Relaxed structures: I4/mmm In(110) on Pm-3m TiRe(110)

6 cells of In(110) on 5 of TiRe(110), with [1-13] along [1-1-2]; the film is strained by +3.8% and −1.4% in the plane and −2.1% along its normal. The learned potential PET-MAD placed the film on the substrate, for up to three pairs of terminations. DFT then relaxed up to 6 Å on each side of the interface, with the rest of the substrate held and the rest of the film rigid, and the same atoms of each slab alone.

The interface (In30Re30Ti30), relaxed in r2SCAN+rVV10:
90
Lattice="-6.1938 4.3797 0 -3.0969 -8.7593 0 0 0 35.84" pbc="T T F"
Ti -3.095 -6.572 6.644
Ti -6.192 -2.192 6.644
Ti -3.095 -2.192 6.644
Ti -6.192 2.188 6.644
Ti -3.095 2.188 6.644
Re -7.742 -4.385 6.723
Re -4.645 -4.385 6.723
Re -7.742 -0.005 6.723
Re -4.645 -0.005 6.723
Re -1.548 -0.005 6.723
Re -4.644 -6.571 8.779
Ti -6.192 -4.382 8.84
Ti -3.095 -4.382 8.84
Re -7.741 -2.192 8.779
Re -4.644 -2.192 8.779
Re -1.547 -2.192 8.779
Ti -6.192 -0.002 8.84
Ti -3.095 -0.002 8.84
Re -4.644 2.188 8.779
Ti -6.192 4.378 8.84
Ti -3.098 -6.57 10.989
Re -7.742 -4.38 10.999
Re -4.645 -4.38 10.999
Re -1.548 -4.38 10.999
Ti -6.195 -2.19 10.989
Ti -3.098 -2.19 10.989
Re -4.645 -0.001 10.999
Re -1.548 -0.001 10.999
Ti -6.195 2.19 10.989
Ti -3.098 2.19 10.989
Re -4.638 -6.569 13.17
Ti -9.289 -4.379 13.173
Ti -6.191 -4.377 13.17
Ti -3.089 -4.381 13.179
Re -7.738 -2.19 13.179
Re -4.641 -2.193 13.179
Re -1.548 -2.193 13.179
Ti -6.197 -0.005 13.177
Ti -3.095 -0.004 13.168
Re -4.65 2.188 13.168
Ti -6.192 -6.566 15.334
Ti -3.077 -6.545 15.365
Re -7.74 -4.377 15.377
Re -4.645 -4.381 15.383
Ti -6.188 -2.194 15.375
Ti -3.081 -2.205 15.377
Re -7.732 0.001 15.425
Re -4.631 -0.007 15.372
Re -1.539 -0.002 15.366
Ti -6.2 2.177 15.364
Ti -3.111 -8.717 17.457
Re -4.677 -6.548 17.537
Ti -6.242 -4.422 17.508
Ti -3.125 -4.374 17.54
Ti -6.106 -0.046 17.521
Ti -3.042 0.013 17.468
Re -4.689 2.192 17.544
Re -4.598 -2.208 17.569
Re -7.71 -2.164 17.653
Re -1.488 -2.214 17.684
In -3.142 1.857 19.842
In -3.198 -6.922 19.853
In -6.056 -2.647 19.93
In -3.194 -1.528 19.947
In -7.676 0.077 19.963
In -6.006 2.909 19.961
In -6.811 -4.847 22.029
In -3.837 -3.963 21.977
In -1.181 -2.279 22.402
In -3.256 0.348 22.438
In -6.22 -1.019 22.482
In -3.151 -7.102 22.666
In -5.47 -6.221 24.724
In -2.373 -4.761 24.724
In -7.019 -3.301 24.724
In -3.922 -1.841 24.724
In -0.825 -0.381 24.724
In -5.47 1.079 24.724
In -3.148 -6.958 27.007
In -4.696 -4.038 27.007
In -1.599 -2.578 27.007
In -6.244 -1.118 27.007
In -3.147 0.342 27.007
In -4.696 3.261 27.007
In -5.471 -6.223 29.316
In -2.374 -4.763 29.316
In -7.019 -3.303 29.316
In -3.922 -1.844 29.316
In -0.825 -0.384 29.316
In -5.471 1.076 29.316

The strained slab of I4/mmm In(110) alone (In30), relaxed in r2SCAN+rVV10:
30
Lattice="-6.1938 4.3797 0 -3.0969 -8.7593 0 0 0 22.4" pbc="T T F"
In -5.249 -6.199 6.542
In -2.152 -4.739 6.542
In -6.798 -3.279 6.542
In -3.701 -1.819 6.542
In -0.604 -0.359 6.542
In -5.249 1.101 6.542
In -2.926 -6.931 8.859
In -7.571 -5.471 8.859
In -4.474 -4.011 8.859
In -1.377 -2.551 8.859
In -6.023 -1.091 8.859
In -2.926 0.369 8.859
In -5.248 -6.201 11.2
In -2.151 -4.741 11.2
In -6.796 -3.281 11.2
In -3.699 -1.821 11.2
In -0.602 -0.361 11.2
In -5.248 1.099 11.2
In -2.925 -6.938 13.483
In -7.57 -5.478 13.483
In -4.473 -4.018 13.483
In -1.376 -2.558 13.483
In -6.022 -1.098 13.483
In -2.925 0.362 13.483
In -5.248 -6.203 15.792
In -2.151 -4.743 15.792
In -6.796 -3.283 15.792
In -3.699 -1.823 15.792
In -0.603 -0.363 15.792
In -5.248 1.096 15.792
